Relaxed structures from a DFT study of the etch step (*O)3Si(CH3) + HCl(g) → (*O)2SiCl(CH3) + *OH (HCl breaking the Si-O back bond) on amorphous SiO2 with 4.1 Si-CH3 per nm²

They can include metastable forms, forms that only their symmetry keeps from distorting, and reference structures, such as a clean host or a free molecule. Many lattices were held, and may come from another functional. Learned potentials proposed many of the starting structures, and made any amorphous part.

A slab (6 C, 1 Cl, 25 H, 54 O and 29 Si atoms), relaxed in r2SCAN+rVV10 with the first 34 atoms held:
115
Lattice="12.0481 0 0 -0.1842 12.0409 0 0 0 25" pbc="T T F"
H 6.495 8.504 6
H 1.397 2.37 6.221
H 5.891 4.253 6.189
H 11.44 11.547 6.235
O 0.269 11.591 6.618
O 0.771 2.226 6.933
O 8.161 3.645 7.092
H 10.633 4.226 7.212
Si 6.606 3.958 7.436
Si 6.571 8.685 7.449
Si 0.771 0.764 7.654
O 7.192 10.182 7.744
H 2.94 4.14 7.884
Si 9.444 3.98 8.027
O 5.941 2.668 8.148
O 7.549 7.546 8.092
O 5.076 8.57 8.086
O 2.237 0.405 8.21
O 6.488 5.182 8.481
O 9.145 0.083 8.704
O 11.695 0.874 8.784
O 9.067 5.368 8.81
O 3.884 10.753 8.875
O 9.703 2.679 8.951
Si 7.654 6.183 8.968
Si 7.948 10.878 9.001
Si 3.326 0.06 9.347
Si 10.2 1.178 9.301
Si 4.285 9.267 9.312
O 8.806 9.659 9.647
O 2.968 8.441 9.835
O 6.863 11.426 10.101
O 5.329 9.28 10.562
O 2.308 11.819 10.685
Si 2.996 4.303 9.334
O 2.983 5.898 9.478
O 4.469 1.165 9.659
Si 5.356 2.519 9.667
O 4.367 3.747 9.987
O 1.779 3.621 10.167
O 7.334 6.452 10.53
Si 2.848 7.03 10.593
O 6.515 2.624 10.813
O 10.334 1.084 10.902
Si 9.222 9.489 11.205
O 1.417 6.819 11.335
O 10.7 10.054 11.441
O 11.709 3.272 11.584
O 4.146 7.026 11.581
Si 1.281 3.336 11.686
O 9.047 7.976 11.717
Si 7.102 11.455 11.712
O 9.018 3.142 11.821
Si 10.441 2.331 11.935
Si 4.98 8.397 11.915
Si 7.572 2.407 12.026
Si 7.707 7.092 11.964
Si 2.028 0.318 12.133
O 7.923 0.839 12.066
O 8.198 10.353 12.095
O 1.976 1.953 12.217
O 0.34 11.856 12.361
O 6.423 7.958 12.513
O 1.661 4.595 12.676
O 5.878 11.222 12.741
Si 1.172 6.154 12.802
O 3.967 9.246 12.847
Si 11.454 10.613 12.755
O 8.072 6.002 13.081
O 0.324 9.357 13.199
O 2.799 11.665 13.248
O 10.737 1.774 13.41
O 11.72 6.192 13.442
O 7.051 2.729 13.535
O 1.952 7.201 13.795
Si 3.386 10.307 13.933
O 10.411 11.199 13.87
H 10.402 4.319 14.179
H 8.916 3.46 14.291
Si 1.165 8.55 14.325
Si 5.996 11.192 14.405
Si 10.32 0.659 14.514
Si 8.569 5.845 14.633
H 7.112 9.079 14.706
H 8.32 10.359 14.71
O 8.757 0.978 14.849
C 9.48 4.25 14.759
O 6.205 0.675 14.924
Si 7.344 1.813 14.894
O 2.268 9.583 14.862
O 4.569 10.654 14.947
Si 11.346 6.631 15.006
O 9.744 6.967 15.013
C 7.318 10.098 15.045
O 0.069 8.029 15.39
H 6.314 5.441 15.501
H 6.749 7.146 15.626
C 7.128 6.127 15.749
H 0.359 0.727 15.786
H 9.735 3.963 15.779
H -0.033 4.375 15.849
C 11.345 0.827 16.027
H 7.294 10.107 16.138
C 11.953 5.391 16.239
H 11.194 1.798 16.507
C 7.116 2.754 16.454
H 6.095 3.144 16.489
H 9.449 8.133 16.526
H 7.803 3.574 16.639
H 0.906 5.699 16.554
H 11.093 0.047 16.751
H 7.386 5.998 16.804
H 11.323 5.382 17.133
H 7.213 2.035 17.273
Cl 9.381 8.625 17.724

A slab (6 C, 1 Cl, 25 H, 54 O and 29 Si atoms), relaxed in r2SCAN+rVV10 with the first 34 atoms held:
115
Lattice="12.0481 0 0 -0.1842 12.0409 0 0 0 25" pbc="T T F"
H 6.495 8.504 6
H 1.397 2.37 6.221
H 5.891 4.253 6.189
H 11.44 11.547 6.235
O 0.269 11.591 6.618
O 0.771 2.226 6.933
O 8.161 3.645 7.092
H 10.633 4.226 7.212
Si 6.606 3.958 7.436
Si 6.571 8.685 7.449
Si 0.771 0.764 7.654
O 7.192 10.182 7.744
H 2.94 4.14 7.884
Si 9.444 3.98 8.027
O 5.941 2.668 8.148
O 7.549 7.546 8.092
O 5.076 8.57 8.086
O 2.237 0.405 8.21
O 6.488 5.182 8.481
O 9.145 0.083 8.704
O 11.695 0.874 8.784
O 9.067 5.368 8.81
O 3.884 10.753 8.875
O 9.703 2.679 8.951
Si 7.654 6.183 8.968
Si 7.948 10.878 9.001
Si 3.326 0.06 9.347
Si 10.2 1.178 9.301
Si 4.285 9.267 9.312
O 8.806 9.659 9.647
O 2.968 8.441 9.835
O 6.863 11.426 10.101
O 5.329 9.28 10.562
O 2.308 11.819 10.685
Si 2.992 4.304 9.336
O 2.955 5.896 9.499
O 4.468 1.168 9.661
Si 5.354 2.524 9.667
O 4.37 3.756 9.984
O 1.784 3.592 10.156
O 7.308 6.46 10.517
Si 2.82 7.036 10.609
O 6.516 2.633 10.813
O 10.343 1.085 10.901
Si 9.228 9.494 11.206
O 1.389 6.827 11.354
O 10.709 10.036 11.473
O 11.71 3.291 11.573
O 4.131 7.033 11.586
Si 1.284 3.34 11.681
O 9.034 7.979 11.707
Si 7.11 11.468 11.712
O 9.03 3.152 11.807
Si 10.452 2.341 11.924
Si 7.694 7.098 11.938
Si 4.974 8.397 11.914
Si 7.582 2.422 12.019
Si 2.033 0.309 12.14
O 7.93 0.853 12.063
O 8.205 10.363 12.095
O 1.946 1.942 12.22
O 0.374 11.787 12.413
O 6.419 7.95 12.517
O 1.683 4.602 12.652
Si 1.171 6.16 12.839
Si 11.445 10.578 12.81
O 5.893 11.244 12.75
O 3.992 9.265 12.853
O 8.079 5.968 13.014
O 2.844 11.689 13.24
O 0.219 9.295 13.339
O 10.755 1.781 13.397
O 7.084 2.767 13.532
O 11.784 6.184 13.593
O 2.018 7.229 13.761
Si 3.403 10.325 13.932
O 10.389 11.213 13.887
H 10.512 4.367 14.111
H 9.047 3.469 14.293
Si 1.196 8.514 14.375
Si 6.004 11.227 14.411
Si 10.328 0.683 14.512
Si 8.63 5.832 14.532
C 9.603 4.295 14.71
H 7.126 9.122 14.658
H 8.333 10.407 14.737
O 8.769 1.014 14.848
O 9.848 7.059 14.771
O 2.274 9.611 14.844
O 6.219 0.712 14.927
Si 7.359 1.85 14.892
C 7.33 10.123 15.047
O 4.585 10.677 14.953
H 1.545 4.984 15.298
Si 11.596 6.463 15.312
H 6.417 5.539 15.488
H 9.59 7.631 15.517
H 6.914 7.22 15.603
O 0.258 7.928 15.552
H 9.866 4.076 15.745
C 7.266 6.19 15.713
H 0.362 0.76 15.795
H 0.128 4.078 15.809
C 0.629 5.044 15.893
C 11.345 0.858 16.028
H 7.276 10.092 16.14
C 7.158 2.818 16.439
H 11.189 1.83 16.503
H 6.164 3.273 16.46
H 7.898 3.594 16.622
H 11.093 0.083 16.756
H 7.565 6.04 16.752
H 0.893 5.197 16.94
H 7.204 2.107 17.269
Cl 10.518 6.463 17.322

A slab (6 C, 1 Cl, 25 H, 54 O and 29 Si atoms), relaxed in r2SCAN+rVV10 with the first 34 atoms held:
115
Lattice="12.0481 0 0 -0.1842 12.0409 0 0 0 25" pbc="T T F"
H 6.495 8.504 6
H 1.397 2.37 6.221
H 5.891 4.253 6.189
H 11.44 11.547 6.235
O 0.269 11.591 6.618
O 0.771 2.226 6.933
O 8.161 3.645 7.092
H 10.633 4.226 7.212
Si 6.606 3.958 7.436
Si 6.571 8.685 7.449
Si 0.771 0.764 7.654
O 7.192 10.182 7.744
H 2.94 4.14 7.884
Si 9.444 3.98 8.027
O 5.941 2.668 8.148
O 7.549 7.546 8.092
O 5.076 8.57 8.086
O 2.237 0.405 8.21
O 6.488 5.182 8.481
O 9.145 0.083 8.704
O 11.695 0.874 8.784
O 9.067 5.368 8.81
O 3.884 10.753 8.875
O 9.703 2.679 8.951
Si 7.654 6.183 8.968
Si 7.948 10.878 9.001
Si 3.326 0.06 9.347
Si 10.2 1.178 9.301
Si 4.285 9.267 9.312
O 8.806 9.659 9.647
O 2.968 8.441 9.835
O 6.863 11.426 10.101
O 5.329 9.28 10.562
O 2.308 11.819 10.685
Si 2.992 4.298 9.335
O 2.925 5.889 9.522
O 4.464 1.172 9.661
Si 5.356 2.525 9.666
O 4.375 3.762 9.982
O 1.791 3.553 10.136
O 7.267 6.473 10.501
Si 2.806 7.04 10.621
O 6.52 2.626 10.807
O 10.387 1.119 10.902
Si 9.227 9.465 11.211
O 1.38 6.799 11.402
O 10.718 9.969 11.539
O 11.723 3.363 11.59
O 4.112 7.049 11.603
Si 1.301 3.334 11.667
O 9.006 7.948 11.688
Si 7.134 11.475 11.709
O 9.034 3.167 11.787
Si 10.47 2.386 11.917
Si 7.655 7.082 11.938
Si 4.969 8.412 11.916
O 7.967 0.859 12.041
Si 7.594 2.426 12.008
Si 2.046 0.288 12.149
O 8.22 10.362 12.092
O 1.884 1.912 12.217
O 6.408 7.984 12.519
O 0.456 11.64 12.494
O 1.822 4.576 12.619
O 3.994 9.31 12.834
O 5.928 11.266 12.764
Si 1.323 6.12 12.901
Si 11.427 10.517 12.892
O 7.942 5.93 13
O 2.947 11.778 13.221
O 10.79 1.817 13.382
O 7.077 2.754 13.515
O 0.078 9.205 13.546
O 2.112 7.325 13.708
Si 3.454 10.394 13.908
O 10.38 11.251 13.908
O 0.08 5.929 13.976
H 8.971 3.699 14.11
H 10.432 4.64 14.181
Si 1.261 8.545 14.432
Si 6.051 11.242 14.423
Si 10.359 0.736 14.509
Si 8.463 5.98 14.568
C 9.485 4.455 14.689
H 7.137 9.125 14.688
H 8.368 10.402 14.733
O 9.42 7.306 14.764
O 2.273 9.733 14.789
O 8.808 1.073 14.861
Si 7.386 1.884 14.893
O 6.271 0.717 14.955
O 4.628 10.684 14.955
H 9.024 8.11 15.109
C 7.366 10.128 15.06
H 6.242 5.322 15.399
H 2.778 5.404 15.446
H 6.448 7.069 15.454
C 6.953 6.116 15.642
Si 0.435 6.208 15.595
H 9.694 4.078 15.684
O 0.64 7.827 15.745
H 0.418 0.774 15.75
C 11.413 0.938 15.999
H 1.671 4.131 15.987
C 1.906 5.196 16.07
H 7.323 10.117 16.154
H 11.313 1.946 16.411
C 7.154 2.839 16.443
H 6.122 3.195 16.498
H 7.82 3.683 16.595
H 7.181 6.061 16.71
H 11.141 0.223 16.779
Cl 11.088 5.766 17.021
H 2.17 5.401 17.11
H 7.297 2.134 17.267

A slab (6 C, 1 Cl, 25 H, 54 O and 29 Si atoms), relaxed in r2SCAN+rVV10 with the first 34 atoms held:
115
Lattice="12.0481 0 0 -0.1842 12.0409 0 0 0 25" pbc="T T F"
H 6.495 8.504 6
H 1.397 2.37 6.221
H 5.891 4.253 6.189
H 11.44 11.547 6.235
O 0.269 11.591 6.618
O 0.771 2.226 6.933
O 8.161 3.645 7.092
H 10.633 4.226 7.212
Si 6.606 3.958 7.436
Si 6.571 8.685 7.449
Si 0.771 0.764 7.654
O 7.192 10.182 7.744
H 2.94 4.14 7.884
Si 9.444 3.98 8.027
O 5.941 2.668 8.148
O 7.549 7.546 8.092
O 5.076 8.57 8.086
O 2.237 0.405 8.21
O 6.488 5.182 8.481
O 9.145 0.083 8.704
O 11.695 0.874 8.784
O 9.067 5.368 8.81
O 3.884 10.753 8.875
O 9.703 2.679 8.951
Si 7.654 6.183 8.968
Si 7.948 10.878 9.001
Si 3.326 0.06 9.347
Si 10.2 1.178 9.301
Si 4.285 9.267 9.312
O 8.806 9.659 9.647
O 2.968 8.441 9.835
O 6.863 11.426 10.101
O 5.329 9.28 10.562
O 2.308 11.819 10.685
Si 3.002 4.31 9.331
O 3.006 5.905 9.467
O 4.47 1.163 9.658
Si 5.357 2.517 9.667
O 4.362 3.741 9.99
O 1.772 3.652 10.168
O 7.329 6.455 10.527
Si 2.858 7.028 10.589
O 6.513 2.624 10.813
O 10.34 1.091 10.901
Si 9.222 9.487 11.205
O 1.426 6.792 11.325
O 10.699 10.057 11.441
O 11.703 3.288 11.583
O 4.148 7.028 11.585
Si 1.272 3.338 11.676
O 9.047 7.974 11.713
Si 7.105 11.456 11.713
O 9.014 3.147 11.817
Si 10.436 2.34 11.933
Si 4.984 8.399 11.918
Si 7.57 2.407 12.027
Si 7.708 7.088 11.963
Si 2.03 0.319 12.133
O 7.929 0.84 12.059
O 8.199 10.352 12.096
O 1.974 1.959 12.202
O 0.341 11.863 12.36
O 6.426 7.959 12.513
O 1.672 4.586 12.697
O 5.884 11.226 12.747
Si 1.17 6.161 12.801
O 3.969 9.25 12.846
Si 11.456 10.618 12.753
O 8.068 5.987 13.067
O 0.332 9.362 13.189
O 2.801 11.669 13.247
O 10.741 1.781 13.405
O 11.722 6.198 13.431
O 7.048 2.725 13.534
O 1.956 7.206 13.786
Si 3.388 10.311 13.932
O 10.416 11.205 13.87
H 2.794 3.844 14.195
H 10.401 4.314 14.168
H 8.921 3.444 14.295
Si 1.164 8.555 14.321
Si 6 11.192 14.411
Si 10.319 0.667 14.507
Si 8.57 5.839 14.623
H 7.132 9.08 14.697
H 8.327 10.368 14.733
O 8.755 0.979 14.84
C 9.481 4.241 14.752
O 6.209 0.672 14.937
Si 7.342 1.815 14.896
O 2.269 9.585 14.86
O 4.572 10.652 14.948
Si 11.326 6.643 14.997
O 9.734 6.955 14.991
C 7.322 10.095 15.051
Cl 3.346 3.29 15.221
O 0.064 8.036 15.38
H 6.304 5.412 15.462
H 6.724 7.12 15.58
C 7.109 6.105 15.717
H 0.356 0.757 15.784
H 9.745 3.963 15.772
H -0.029 4.385 15.818
C 11.34 0.849 16.022
H 7.28 10.091 16.145
C -0.083 5.4 16.212
H 11.181 1.824 16.491
C 7.128 2.756 16.459
H 6.116 3.168 16.487
H 0.928 5.701 16.502
H 7.832 3.561 16.645
H 11.094 0.075 16.754
H 7.35 5.983 16.776
H 11.358 5.381 17.123
H 7.208 2.033 17.276

A slab (6 C, 1 Cl, 25 H, 54 O and 29 Si atoms), relaxed in r2SCAN+rVV10 with the first 34 atoms held:
115
Lattice="12.0481 0 0 -0.1842 12.0409 0 0 0 25" pbc="T T F"
H 6.495 8.504 6
H 1.397 2.37 6.221
H 5.891 4.253 6.189
H 11.44 11.547 6.235
O 0.269 11.591 6.618
O 0.771 2.226 6.933
O 8.161 3.645 7.092
H 10.633 4.226 7.212
Si 6.606 3.958 7.436
Si 6.571 8.685 7.449
Si 0.771 0.764 7.654
O 7.192 10.182 7.744
H 2.94 4.14 7.884
Si 9.444 3.98 8.027
O 5.941 2.668 8.148
O 7.549 7.546 8.092
O 5.076 8.57 8.086
O 2.237 0.405 8.21
O 6.488 5.182 8.481
O 9.145 0.083 8.704
O 11.695 0.874 8.784
O 9.067 5.368 8.81
O 3.884 10.753 8.875
O 9.703 2.679 8.951
Si 7.654 6.183 8.968
Si 7.948 10.878 9.001
Si 3.326 0.06 9.347
Si 10.2 1.178 9.301
Si 4.285 9.267 9.312
O 8.806 9.659 9.647
O 2.968 8.441 9.835
O 6.863 11.426 10.101
O 5.329 9.28 10.562
O 2.308 11.819 10.685
Cl 11.533 7.61 8.637
H 10.663 6.68 8.83
Si 2.997 4.308 9.336
O 2.992 5.901 9.481
O 4.47 1.164 9.659
Si 5.356 2.518 9.668
O 4.368 3.747 9.986
O 1.781 3.632 10.176
O 7.344 6.45 10.527
Si 2.849 7.031 10.597
O 6.517 2.621 10.812
O 10.336 1.087 10.901
Si 9.237 9.486 11.198
O 1.433 6.813 11.358
O 10.71 10.06 11.439
O 11.711 3.276 11.583
O 4.154 7.027 11.581
Si 1.284 3.341 11.694
O 9.059 7.971 11.707
Si 7.112 11.448 11.712
O 9.019 3.142 11.817
Si 10.444 2.334 11.933
Si 4.986 8.396 11.915
Si 7.574 2.402 12.025
Si 7.717 7.092 11.962
Si 2.034 0.32 12.135
O 7.928 0.835 12.066
O 8.211 10.348 12.092
O 1.979 1.955 12.219
O 0.348 11.86 12.37
O 6.434 7.96 12.508
O 1.658 4.591 12.696
O 5.892 11.212 12.746
Si 1.178 6.156 12.824
Si 11.463 10.612 12.755
O 3.975 9.244 12.852
O 8.078 5.988 13.062
O 0.336 9.357 13.194
O 2.811 11.668 13.247
O 10.74 1.775 13.407
O 7.055 2.722 13.535
O 11.726 6.204 13.459
O 1.959 7.202 13.818
Si 3.392 10.307 13.933
O 10.42 11.197 13.872
H 10.406 4.32 14.18
H 8.924 3.452 14.291
Si 1.166 8.555 14.331
Si 6.006 11.184 14.409
Si 10.328 0.659 14.508
Si 8.571 5.845 14.62
H 7.126 9.07 14.724
H 8.331 10.348 14.715
C 9.481 4.247 14.757
O 6.216 0.667 14.929
O 8.766 0.974 14.853
Si 7.352 1.808 14.893
O 2.27 9.591 14.865
O 4.577 10.651 14.949
Si 11.318 6.661 15.013
O 9.724 6.97 14.995
C 7.33 10.091 15.054
H 6.291 5.421 15.416
O 0.059 8.053 15.395
H 6.718 7.124 15.571
C 7.095 6.105 15.699
H 0.372 0.718 15.775
H 9.736 3.965 15.777
H -0.049 4.413 15.866
C 11.36 0.837 16.018
H 7.306 10.108 16.148
C 11.924 5.428 16.258
H 11.224 1.819 16.478
C 7.124 2.753 16.452
H 6.105 3.15 16.482
H 7.816 3.569 16.634
H 0.872 5.74 16.584
H 11.103 0.075 16.759
H 7.318 5.965 16.759
H 11.284 5.406 17.144
H 7.214 2.035 17.273

A slab (6 C, 1 Cl, 25 H, 54 O and 29 Si atoms), relaxed in r2SCAN+rVV10 with the first 34 atoms held:
115
Lattice="12.0481 0 0 -0.1842 12.0409 0 0 0 25" pbc="T T F"
H 6.495 8.504 6
H 1.397 2.37 6.221
H 5.891 4.253 6.189
H 11.44 11.547 6.235
O 0.269 11.591 6.618
O 0.771 2.226 6.933
O 8.161 3.645 7.092
H 10.633 4.226 7.212
Si 6.606 3.958 7.436
Si 6.571 8.685 7.449
Si 0.771 0.764 7.654
O 7.192 10.182 7.744
H 2.94 4.14 7.884
Si 9.444 3.98 8.027
O 5.941 2.668 8.148
O 7.549 7.546 8.092
O 5.076 8.57 8.086
O 2.237 0.405 8.21
O 6.488 5.182 8.481
O 9.145 0.083 8.704
O 11.695 0.874 8.784
O 9.067 5.368 8.81
O 3.884 10.753 8.875
O 9.703 2.679 8.951
Si 7.654 6.183 8.968
Si 7.948 10.878 9.001
Si 3.326 0.06 9.347
Si 10.2 1.178 9.301
Si 4.285 9.267 9.312
O 8.806 9.659 9.647
O 2.968 8.441 9.835
O 6.863 11.426 10.101
O 5.329 9.28 10.562
O 2.308 11.819 10.685
Si 2.997 4.303 9.335
O 2.985 5.898 9.479
O 4.47 1.165 9.659
Si 5.357 2.519 9.667
O 4.367 3.746 9.987
O 1.778 3.623 10.168
O 7.333 6.454 10.529
Si 2.849 7.03 10.593
O 6.516 2.624 10.813
O 10.335 1.085 10.902
Si 9.223 9.49 11.204
O 1.418 6.818 11.336
O 10.702 10.054 11.436
O 11.71 3.271 11.587
O 4.147 7.026 11.582
Si 1.282 3.336 11.687
O 9.048 7.977 11.716
Si 7.102 11.456 11.712
O 9.019 3.142 11.823
Si 10.442 2.331 11.938
Si 4.981 8.397 11.915
Si 7.573 2.407 12.026
Si 7.708 7.093 11.962
Si 2.028 0.319 12.132
O 7.924 0.839 12.067
O 8.199 10.353 12.095
O 1.977 1.954 12.217
O 0.341 11.857 12.363
O 6.424 7.959 12.513
O 1.663 4.595 12.677
O 5.878 11.222 12.74
Si 1.174 6.155 12.803
O 3.968 9.248 12.847
Si 11.454 10.613 12.751
O 8.076 6 13.075
O 0.324 9.356 13.196
O 2.8 11.667 13.247
O 10.737 1.773 13.414
O 11.722 6.193 13.444
O 7.052 2.731 13.535
O 1.953 7.203 13.795
Si 3.386 10.309 13.932
O 10.405 11.195 13.861
H 10.397 4.324 14.179
H 8.913 3.464 14.302
Si 1.164 8.553 14.323
Si 5.995 11.194 14.403
Si 10.316 0.653 14.512
Si 8.567 5.852 14.63
H 7.12 9.085 14.678
H 8.321 10.37 14.728
C 9.477 4.257 14.764
O 6.202 0.677 14.921
O 8.755 0.979 14.851
Si 7.342 1.814 14.894
O 2.265 9.588 14.86
O 4.569 10.655 14.946
Si 11.346 6.636 15.005
O 9.743 6.972 15.011
C 7.316 10.097 15.041
O 0.067 8.035 15.389
H 6.293 5.481 15.458
H 6.76 7.175 15.614
C 7.117 6.147 15.729
H 0.35 0.657 15.798
H 9.737 3.977 15.784
H -0.064 4.379 15.874
C 11.338 0.796 16.03
H 7.273 10.085 16.133
C 11.953 5.404 16.244
H 11.218 1.774 16.504
C 7.111 2.758 16.452
H 6.114 3.208 16.455
H 0.92 5.696 16.53
H 9.456 8.179 16.507
H 7.839 3.536 16.665
H 11.054 0.028 16.755
H 7.355 5.998 16.785
H 11.344 5.426 17.154
H 7.138 2.03 17.269
Cl 9.403 8.696 17.694

A slab (6 C, 1 Cl, 25 H, 54 O and 29 Si atoms), relaxed in r2SCAN+rVV10 with the first 34 atoms held:
115
Lattice="12.0481 0 0 -0.1842 12.0409 0 0 0 25" pbc="T T F"
H 6.495 8.504 6
H 1.397 2.37 6.221
H 5.891 4.253 6.189
H 11.44 11.547 6.235
O 0.269 11.591 6.618
O 0.771 2.226 6.933
O 8.161 3.645 7.092
H 10.633 4.226 7.212
Si 6.606 3.958 7.436
Si 6.571 8.685 7.449
Si 0.771 0.764 7.654
O 7.192 10.182 7.744
H 2.94 4.14 7.884
Si 9.444 3.98 8.027
O 5.941 2.668 8.148
O 7.549 7.546 8.092
O 5.076 8.57 8.086
O 2.237 0.405 8.21
O 6.488 5.182 8.481
O 9.145 0.083 8.704
O 11.695 0.874 8.784
O 9.067 5.368 8.81
O 3.884 10.753 8.875
O 9.703 2.679 8.951
Si 7.654 6.183 8.968
Si 7.948 10.878 9.001
Si 3.326 0.06 9.347
Si 10.2 1.178 9.301
Si 4.285 9.267 9.312
O 8.806 9.659 9.647
O 2.968 8.441 9.835
O 6.863 11.426 10.101
O 5.329 9.28 10.562
O 2.308 11.819 10.685
Si 2.963 4.295 9.346
O 2.832 5.875 9.592
O 4.462 1.18 9.665
Si 5.351 2.539 9.67
O 4.359 3.775 9.973
O 1.777 3.513 10.143
O 7.258 6.488 10.489
Si 2.816 7.061 10.664
O 6.507 2.678 10.821
O 10.376 1.088 10.901
Si 9.236 9.471 11.2
O 1.433 6.944 11.528
O 10.746 9.946 11.468
O 11.72 3.3 11.643
O 4.153 7.04 11.599
Si 1.296 3.319 11.681
O 9.021 7.952 11.69
Si 7.132 11.487 11.716
O 9.056 3.172 11.767
Si 10.449 2.337 11.936
Si 7.679 7.068 11.92
Si 5.009 8.402 11.918
O 7.925 0.894 12.027
Si 7.601 2.471 12.01
O 8.24 10.383 12.081
Si 2.043 0.275 12.15
O 1.888 1.902 12.243
O 6.445 7.965 12.526
O 0.457 11.615 12.501
O 1.774 4.606 12.601
Si 11.436 10.462 12.841
O 5.944 11.263 12.79
O 7.998 5.859 12.916
Si 1.162 6.113 12.908
O 4.034 9.268 12.856
O 2.957 11.754 13.192
O 10.709 1.739 13.407
O 7.169 2.846 13.536
O 11.696 5.819 13.471
O 0.052 9.134 13.49
O 10.337 11.153 13.819
Si 3.445 10.368 13.887
O 1.73 7.111 14.077
H 0.46 2.793 14.299
H 10.242 7.688 14.327
H 8.615 8.324 14.366
Si 10.265 0.593 14.474
Si 8.496 5.907 14.479
Si 5.99 11.344 14.456
O 9.625 4.689 14.626
Si 1.119 8.562 14.584
O 8.704 0.91 14.749
O 2.261 9.679 14.703
H 8.245 10.332 14.723
Si 11.225 4.912 14.757
C 9.266 7.561 14.797
O 6.153 0.861 14.896
Si 7.402 1.894 14.866
O 4.575 10.74 14.957
C 0.35 3.536 15.081
H 6.36 4.896 15.214
H 1.322 4.007 15.262
H 6.932 9.3 15.324
C 7.295 10.329 15.25
H 6.414 6.65 15.361
C 6.989 5.729 15.526
H 0.217 0.605 15.928
H 9.356 7.783 15.862
H 0.066 3.037 16.007
C 11.181 0.601 16.068
O 0.479 8.514 16.054
H 0.026 7.711 16.344
H 7.465 10.694 16.267
C 7.505 2.76 16.479
H 8.317 3.487 16.522
H 7.193 5.654 16.595
H 10.746 11.712 16.59
H 10.905 1.432 16.719
Cl 11.367 5.824 16.657
H 6.574 3.25 16.761
H 7.707 1.978 17.219

A slab (6 C, 1 Cl, 25 H, 54 O and 29 Si atoms), relaxed in r2SCAN+rVV10 with the first 34 atoms held:
115
Lattice="12.0481 0 0 -0.1842 12.0409 0 0 0 25" pbc="T T F"
H 6.495 8.504 6
H 1.397 2.37 6.221
H 5.891 4.253 6.189
H 11.44 11.547 6.236
O 0.269 11.59 6.618
O 0.771 2.226 6.933
O 8.161 3.645 7.092
H 10.634 4.226 7.212
Si 6.606 3.958 7.436
Si 6.571 8.685 7.449
Si 0.771 0.764 7.654
O 7.192 10.182 7.744
H 2.94 4.14 7.884
Si 9.444 3.98 8.027
O 5.941 2.668 8.148
O 7.549 7.546 8.092
O 5.076 8.57 8.086
O 2.237 0.405 8.21
O 6.488 5.182 8.481
O 9.145 0.083 8.704
O 11.695 0.874 8.784
O 9.067 5.368 8.81
O 3.884 10.753 8.875
O 9.703 2.679 8.951
Si 7.654 6.183 8.968
Si 7.948 10.878 9
Si 3.326 0.06 9.346
Si 10.2 1.178 9.301
Si 4.285 9.267 9.312
O 8.806 9.659 9.647
O 2.968 8.441 9.835
O 6.863 11.426 10.101
O 5.329 9.28 10.562
O 2.308 11.819 10.685
Si 2.973 4.277 9.338
O 2.863 5.864 9.52
O 4.457 1.174 9.655
Si 5.344 2.527 9.663
O 4.371 3.771 9.973
O 1.8 3.507 10.15
O 7.392 6.431 10.551
Si 2.913 7.03 10.606
O 6.485 2.614 10.82
O 10.252 1.032 10.904
Si 9.199 9.513 11.206
O 11.67 3.142 11.442
O 1.579 6.993 11.486
O 4.292 6.959 11.47
O 10.65 10.121 11.467
Si 1.219 3.256 11.647
O 9.117 7.979 11.693
Si 7.049 11.449 11.719
O 8.972 3.138 11.779
Si 10.377 2.311 11.901
Si 5.05 8.345 11.886
Si 7.536 2.413 12.038
Si 7.78 7.079 11.98
Si 1.983 0.251 12.142
O 7.848 0.833 12.128
H 10.766 6.749 12.146
O 8.131 10.322 12.098
O 1.916 1.892 12.249
O 11.305 5.958 12.287
O 0.308 11.776 12.434
O 6.494 7.949 12.504
O 1.458 4.574 12.598
Si 0.833 6.094 12.605
O 5.79 11.206 12.708
O 3.996 9.099 12.844
Si 11.315 10.632 12.847
O 8.225 6.083 13.15
O 2.725 11.501 13.215
O 10.653 1.834 13.407
O -0.072 9.286 13.445
O 7.045 2.804 13.539
Si 3.297 10.13 13.885
O 10.266 11.291 13.906
O 1.088 6.915 13.991
H 9.255 3.679 14.445
Si 5.846 11.218 14.374
Si 10.224 0.759 14.539
H 10.708 4.662 14.468
Si 0.817 8.438 14.497
Si 8.725 6.047 14.722
H 7.014 9.135 14.737
O 2.179 9.288 14.697
H 8.18 10.451 14.714
O 6.088 0.72 14.852
O 8.668 1.054 14.901
Si 7.241 1.861 14.888
C 9.733 4.52 14.941
O 4.437 10.612 14.912
C 7.185 10.167 15.049
O 9.709 7.346 15.06
H 6.459 5.461 15.489
H 6.765 7.189 15.659
H 0.277 0.773 15.789
C 7.211 6.198 15.779
O 0.005 8.348 15.889
C 11.274 0.959 16.03
H 9.898 4.278 15.992
H 7.146 10.208 16.141
Si 10.555 7.898 16.336
H 11.194 1.976 16.422
C 7.027 2.819 16.436
H 6.044 3.294 16.465
H 9.638 10.15 16.521
H 7.786 3.584 16.589
H 10.985 0.266 16.824
H 7.438 6.06 16.84
C 9.752 9.303 17.201
H 7.079 2.116 17.273
H 8.765 9.03 17.582
Cl 10.778 6.373 17.709
H 10.375 9.612 18.045
